Relaxed point defects in FeNi4Zn3 (P4/mmm)

Each is one defect in a periodic cell, named by the atoms that it adds and removes. Nearby atoms may have rearranged, and its site needn't be the most stable one. Unless it was free, the lattice is the bulk crystal's, which may come from another functional.

One Fe vacancy (Fe17Ni72Zn54, net moment 3.3 μB), relaxed in r2SCAN:
143
Lattice="0 8.0282 0 8.0282 8.0282 0 16.0564 16.0564 -25.7937" pbc="T T T"
Ni 17.365 17.365 -24.256
Ni 17.376 20.07 -24.269
Ni 20.07 20.07 -24.258
Ni 17.365 22.776 -24.256
Ni 20.07 22.765 -24.269
Ni 22.776 22.776 -24.256
Ni 20.07 25.404 -24.269
Ni 22.776 25.393 -24.256
Ni 22.765 28.099 -24.269
Zn 16.056 16.056 -22.571
Zn 16.056 18.73 -22.588
Zn 18.724 18.724 -22.614
Zn 16.056 21.411 -22.588
Zn 18.724 21.417 -22.614
Zn 21.417 21.417 -22.614
Zn 18.73 24.085 -22.588
Zn 21.411 24.085 -22.588
Zn 21.417 26.752 -22.614
Ni 14.715 14.715 -20.97
Ni 14.715 17.398 -20.97
Ni 17.398 17.398 -20.97
Ni 14.71 20.07 -20.987
Ni 17.403 20.07 -20.987
Ni 20.07 20.07 -21.002
Ni 17.398 22.743 -20.97
Ni 20.07 22.738 -20.987
Ni 20.07 25.431 -20.987
Zn 13.376 13.376 -19.366
Zn 13.374 16.056 -19.367
Zn 16.056 16.056 -19.363
Zn 13.376 18.737 -19.366
Zn 16.056 18.739 -19.367
Zn 18.737 18.737 -19.366
Zn 16.056 21.402 -19.367
Zn 18.737 21.404 -19.366
Zn 18.739 24.085 -19.367
Ni 14.717 14.717 -17.754
Ni 14.717 17.396 -17.754
Ni 17.396 17.396 -17.754
Ni 17.396 22.745 -17.754
Ni 12.042 12.042 -17.745
Ni 12.042 14.716 -17.749
Ni 12.042 17.396 -17.749
Ni 14.716 20.07 -17.749
Ni 17.396 20.07 -17.749
Zn 10.704 10.704 -16.133
Zn 10.704 13.38 -16.133
Zn 13.38 13.38 -16.133
Zn 10.704 16.056 -16.138
Zn 13.381 16.056 -16.138
Zn 16.056 16.056 -16.141
Zn 13.38 18.732 -16.133
Zn 16.056 18.732 -16.138
Zn 16.056 21.409 -16.138
Ni 9.365 9.365 -14.469
Ni 9.365 12.042 -14.468
Ni 12.042 12.042 -14.464
Ni 9.365 14.719 -14.469
Ni 12.042 14.719 -14.468
Ni 14.719 14.719 -14.469
Ni 12.042 17.393 -14.468
Ni 14.719 17.393 -14.469
Ni 14.719 20.07 -14.468
Fe 8.028 8.028 -12.897
Fe 8.028 10.703 -12.897
Fe 10.703 10.703 -12.897
Fe 8.028 13.381 -12.897
Fe 10.703 13.381 -12.897
Fe 13.381 13.381 -12.897
Fe 10.703 16.056 -12.897
Fe 13.381 16.056 -12.897
Fe 13.381 18.731 -12.897
Ni 9.365 9.365 -11.325
Ni 9.365 12.042 -11.326
Ni 12.042 12.042 -11.33
Ni 9.365 14.719 -11.325
Ni 12.042 14.719 -11.326
Ni 14.719 14.719 -11.325
Ni 12.042 17.393 -11.326
Ni 14.719 17.393 -11.325
Ni 14.719 20.07 -11.326
Zn 8.028 8.028 -9.653
Zn 8.028 10.704 -9.656
Zn 10.704 10.704 -9.66
Zn 8.028 13.381 -9.656
Zn 10.704 13.38 -9.66
Zn 13.38 13.38 -9.66
Zn 10.704 16.056 -9.656
Zn 13.381 16.056 -9.656
Zn 13.38 18.732 -9.66
Ni 6.689 6.689 -8.04
Ni 6.689 9.368 -8.04
Ni 9.368 9.368 -8.04
Ni 6.688 12.042 -8.045
Ni 9.368 12.042 -8.045
Ni 12.042 12.042 -8.048
Ni 9.368 14.717 -8.04
Ni 12.042 14.716 -8.045
Ni 12.042 17.396 -8.045
Zn 5.348 5.348 -6.428
Zn 5.346 8.028 -6.427
Zn 8.028 8.028 -6.43
Zn 5.348 10.709 -6.428
Zn 8.028 10.711 -6.427
Zn 10.709 10.709 -6.428
Zn 8.028 13.374 -6.427
Zn 10.709 13.376 -6.428
Zn 10.711 16.056 -6.427
Ni 4.014 4.014 -4.792
Ni 4.014 6.682 -4.807
Ni 6.686 6.686 -4.824
Ni 4.014 9.374 -4.807
Ni 6.686 9.37 -4.824
Ni 9.37 9.37 -4.824
Ni 6.682 12.042 -4.807
Ni 9.374 12.042 -4.807
Ni 9.37 14.715 -4.824
Zn 2.668 2.668 -3.179
Zn 2.668 5.36 -3.179
Zn 5.36 5.36 -3.179
Zn 2.673 8.028 -3.206
Zn 5.355 8.028 -3.206
Zn 8.028 8.028 -3.222
Zn 5.36 10.696 -3.179
Zn 8.028 10.702 -3.206
Zn 8.028 13.383 -3.206
Ni 1.309 1.309 -1.538
Ni 1.32 4.014 -1.525
Ni 4.014 4.014 -1.536
Ni 1.309 6.719 -1.538
Ni 4.014 6.709 -1.525
Ni 6.719 6.719 -1.538
Ni 4.014 9.348 -1.525
Ni 6.719 9.337 -1.538
Ni 6.709 12.042 -1.525
Fe 0 2.608 0
Fe 2.664 2.664 0
Fe 0 5.421 0
Fe 2.664 5.364 0
Fe 5.364 5.364 0
Fe 2.608 8.028 0
Fe 5.421 8.028 0
Fe 5.364 10.692 0

One Ni vacancy (Fe18Ni71Zn54), relaxed in r2SCAN:
143
Lattice="0 8.0282 0 8.0282 8.0282 0 16.0564 16.0564 -25.7937" pbc="T T T"
Fe 16.058 16.058 -25.78
Fe 16.058 18.731 -25.78
Fe 18.731 18.731 -25.78
Fe 16.066 21.408 -25.767
Fe 18.723 21.408 -25.767
Fe 21.408 21.408 -25.775
Fe 18.731 24.086 -25.78
Fe 21.408 24.094 -25.767
Fe 21.408 26.751 -25.767
Ni 17.394 17.394 -24.215
Ni 17.394 20.054 -24.184
Ni 20.066 20.066 -24.215
Ni 17.394 22.763 -24.184
Ni 20.066 22.751 -24.215
Ni 22.751 22.751 -24.215
Ni 20.054 25.423 -24.184
Ni 22.763 25.423 -24.184
Ni 22.751 28.094 -24.215
Zn 16.045 21.408 -22.568
Zn 18.744 21.408 -22.568
Zn 21.408 21.408 -22.556
Zn 21.408 24.073 -22.568
Zn 21.408 26.772 -22.568
Zn 16.086 16.086 -22.502
Zn 16.086 18.703 -22.502
Zn 18.703 18.703 -22.502
Zn 18.703 24.114 -22.502
Ni 14.727 14.727 -20.955
Ni 14.679 17.394 -20.956
Ni 14.727 20.061 -20.955
Ni 17.394 20.11 -20.956
Ni 20.061 20.061 -20.955
Ni 17.394 22.707 -20.956
Ni 20.061 22.755 -20.955
Ni 20.11 25.423 -20.956
Zn 13.38 13.38 -19.354
Zn 16.083 16.083 -19.408
Zn 16.083 18.706 -19.408
Zn 18.706 18.706 -19.408
Zn 18.706 24.111 -19.408
Zn 13.38 16.048 -19.342
Zn 13.38 18.741 -19.342
Zn 16.048 21.408 -19.342
Zn 18.741 21.408 -19.342
Ni 12.037 12.037 -17.75
Ni 12.037 14.723 -17.75
Ni 14.723 14.723 -17.75
Ni 12.019 17.394 -17.773
Ni 14.741 17.394 -17.773
Ni 17.394 17.394 -17.751
Ni 17.394 20.048 -17.773
Ni 14.723 20.066 -17.75
Ni 17.394 22.769 -17.773
Zn 10.696 13.38 -16.153
Zn 13.38 16.064 -16.153
Zn 13.38 18.724 -16.153
Zn 16.064 21.408 -16.153
Zn 10.704 10.704 -16.136
Zn 13.38 13.38 -16.147
Zn 10.704 16.056 -16.136
Zn 16.056 16.056 -16.136
Zn 16.056 18.733 -16.136
Ni 9.366 9.366 -14.479
Ni 9.366 12.045 -14.477
Ni 12.043 12.043 -14.481
Ni 9.366 14.715 -14.477
Ni 12.043 14.717 -14.481
Ni 14.717 14.717 -14.481
Ni 12.045 17.394 -14.477
Ni 14.715 17.394 -14.477
Ni 14.717 20.072 -14.481
Fe 10.705 10.705 -12.908
Fe 10.706 13.38 -12.909
Fe 13.38 13.38 -12.907
Fe 10.705 16.056 -12.908
Fe 13.38 16.055 -12.909
Fe 16.056 16.056 -12.908
Fe 13.38 18.734 -12.909
Fe 16.056 18.733 -12.908
Fe 16.055 21.408 -12.909
Ni 9.366 9.366 -11.339
Ni 9.366 12.043 -11.338
Ni 12.042 12.042 -11.337
Ni 9.366 14.718 -11.338
Ni 12.042 14.718 -11.337
Ni 14.718 14.718 -11.337
Ni 12.043 17.394 -11.338
Ni 14.718 17.394 -11.338
Ni 14.718 20.071 -11.337
Zn 8.029 8.029 -9.672
Zn 8.029 10.704 -9.672
Zn 10.704 10.704 -9.672
Zn 8.028 13.38 -9.671
Zn 10.704 13.38 -9.671
Zn 13.38 13.38 -9.669
Zn 10.704 16.057 -9.672
Zn 13.38 16.056 -9.671
Zn 13.38 18.732 -9.671
Ni 6.691 6.691 -8.058
Ni 6.691 9.366 -8.058
Ni 9.366 9.366 -8.059
Ni 6.691 12.041 -8.058
Ni 9.366 12.042 -8.058
Ni 12.041 12.041 -8.058
Ni 9.366 14.719 -8.058
Ni 12.041 14.719 -8.058
Ni 12.042 17.394 -8.058
Zn 5.352 5.352 -6.446
Zn 5.352 8.028 -6.445
Zn 8.029 8.029 -6.443
Zn 5.352 10.704 -6.445
Zn 8.029 10.704 -6.443
Zn 10.704 10.704 -6.443
Zn 8.028 13.38 -6.445
Zn 10.704 13.38 -6.445
Zn 10.704 16.057 -6.443
Ni 4.015 4.015 -4.83
Ni 4.015 6.689 -4.83
Ni 6.689 6.689 -4.83
Ni 4.015 9.366 -4.83
Ni 6.689 9.366 -4.83
Ni 9.366 9.366 -4.828
Ni 6.689 12.043 -4.83
Ni 9.366 12.043 -4.83
Ni 9.366 14.717 -4.83
Zn 2.677 2.677 -3.218
Zn 2.677 5.352 -3.217
Zn 5.352 5.352 -3.216
Zn 2.677 8.027 -3.218
Zn 5.352 8.027 -3.217
Zn 8.027 8.027 -3.218
Zn 5.352 10.705 -3.217
Zn 8.027 10.705 -3.218
Zn 8.027 13.38 -3.217
Ni 1.338 1.338 -1.557
Ni 1.338 4.015 -1.552
Ni 1.338 6.69 -1.552
Ni 4.015 9.366 -1.552
Ni 6.69 9.366 -1.552
Ni 4.015 4.015 -1.548
Ni 4.015 6.69 -1.548
Ni 6.69 6.69 -1.548
Ni 6.69 12.043 -1.548

One Zn vacancy (Fe18Ni72Zn53, net moment 0.2 μB), relaxed in r2SCAN:
143
Lattice="0 8.0282 0 8.0282 8.0282 0 16.0564 16.0564 -25.7937" pbc="T T T"
Fe 16.056 16.056 -25.787
Fe 16.056 18.729 -25.768
Fe 18.728 18.728 -25.754
Fe 16.056 21.412 -25.768
Fe 18.728 21.413 -25.754
Fe 21.413 21.413 -25.754
Fe 18.729 24.085 -25.768
Fe 21.412 24.085 -25.768
Fe 21.413 26.756 -25.754
Ni 17.376 17.376 -24.215
Ni 17.385 20.07 -24.197
Ni 20.07 20.07 -24.192
Ni 17.376 22.765 -24.215
Ni 20.07 22.756 -24.197
Ni 22.765 22.765 -24.215
Ni 20.07 25.413 -24.197
Ni 22.765 25.404 -24.215
Ni 22.756 28.099 -24.197
Zn 16.056 18.674 -22.57
Zn 18.716 18.716 -22.56
Zn 18.716 21.424 -22.56
Zn 21.424 21.424 -22.56
Zn 16.056 21.467 -22.57
Zn 18.674 24.085 -22.57
Zn 21.467 24.085 -22.57
Zn 21.424 26.745 -22.56
Ni 14.752 14.752 -20.984
Ni 14.752 17.361 -20.984
Ni 17.361 17.361 -20.984
Ni 14.737 20.07 -20.987
Ni 17.376 20.07 -20.987
Ni 20.07 20.07 -20.985
Ni 17.361 22.78 -20.984
Ni 20.07 22.765 -20.987
Ni 20.07 25.404 -20.987
Zn 13.389 13.389 -19.393
Zn 13.385 16.056 -19.368
Zn 16.056 16.056 -19.352
Zn 13.389 18.724 -19.393
Zn 16.056 18.727 -19.368
Zn 18.724 18.724 -19.393
Zn 16.056 21.414 -19.368
Zn 18.724 21.417 -19.393
Zn 18.727 24.085 -19.368
Ni 12.042 12.042 -17.781
Ni 12.042 14.712 -17.767
Ni 14.714 14.714 -17.751
Ni 12.042 17.401 -17.767
Ni 14.714 17.399 -17.751
Ni 17.399 17.399 -17.751
Ni 14.712 20.07 -17.767
Ni 17.401 20.07 -17.767
Ni 17.399 22.742 -17.751
Zn 10.708 10.708 -16.148
Zn 10.708 13.376 -16.148
Zn 13.376 13.376 -16.148
Zn 10.709 16.056 -16.148
Zn 13.375 16.056 -16.148
Zn 16.056 16.056 -16.146
Zn 13.376 18.737 -16.148
Zn 16.056 18.738 -16.148
Zn 16.056 21.403 -16.148
Ni 9.367 9.367 -14.482
Ni 9.367 12.042 -14.478
Ni 12.042 12.042 -14.474
Ni 9.367 14.718 -14.482
Ni 12.042 14.717 -14.478
Ni 14.718 14.718 -14.482
Ni 12.042 17.395 -14.478
Ni 14.718 17.395 -14.482
Ni 14.717 20.07 -14.478
Fe 10.704 10.704 -12.907
Fe 10.704 13.381 -12.907
Fe 13.381 13.381 -12.907
Fe 10.704 16.056 -12.91
Fe 13.381 16.056 -12.91
Fe 16.056 16.056 -12.912
Fe 13.381 18.732 -12.907
Fe 16.056 18.732 -12.91
Fe 16.056 21.409 -12.91
Ni 9.366 9.366 -11.339
Ni 9.365 12.042 -11.337
Ni 12.042 12.042 -11.338
Ni 9.366 14.719 -11.339
Ni 12.042 14.719 -11.337
Ni 14.719 14.719 -11.339
Ni 12.042 17.393 -11.337
Ni 14.719 17.394 -11.339
Ni 14.719 20.07 -11.337
Zn 8.028 8.028 -9.67
Zn 8.028 10.704 -9.67
Zn 10.704 10.704 -9.67
Zn 8.028 13.381 -9.67
Zn 10.704 13.381 -9.67
Zn 13.381 13.381 -9.67
Zn 10.704 16.056 -9.67
Zn 13.381 16.056 -9.67
Zn 13.381 18.732 -9.67
Ni 6.691 6.691 -8.055
Ni 6.691 9.366 -8.055
Ni 9.366 9.366 -8.055
Ni 6.691 12.042 -8.057
Ni 9.366 12.042 -8.057
Ni 12.042 12.042 -8.058
Ni 9.366 14.719 -8.055
Ni 12.042 14.719 -8.057
Ni 12.042 17.394 -8.057
Zn 5.352 5.352 -6.442
Zn 5.352 8.028 -6.44
Zn 8.028 8.028 -6.438
Zn 5.352 10.704 -6.442
Zn 8.028 10.704 -6.44
Zn 10.704 10.704 -6.442
Zn 8.028 13.38 -6.44
Zn 10.704 13.381 -6.442
Zn 10.704 16.056 -6.44
Ni 4.014 4.014 -4.828
Ni 4.014 6.689 -4.826
Ni 6.689 6.689 -4.824
Ni 4.014 9.367 -4.826
Ni 6.689 9.367 -4.824
Ni 9.367 9.367 -4.824
Ni 6.689 12.042 -4.826
Ni 9.367 12.042 -4.826
Ni 9.367 14.717 -4.824
Zn 2.679 2.679 -3.211
Zn 2.679 5.349 -3.211
Zn 5.349 5.349 -3.211
Zn 2.679 8.028 -3.211
Zn 5.35 8.028 -3.211
Zn 8.028 8.028 -3.212
Zn 5.349 10.707 -3.211
Zn 8.028 10.707 -3.211
Zn 8.028 13.378 -3.211
Ni 1.342 1.342 -1.549
Ni 1.34 4.014 -1.54
Ni 4.014 4.014 -1.532
Ni 1.342 6.686 -1.549
Ni 4.014 6.688 -1.54
Ni 6.686 6.686 -1.549
Ni 4.014 9.368 -1.54
Ni 6.686 9.37 -1.549
Ni 6.688 12.042 -1.54
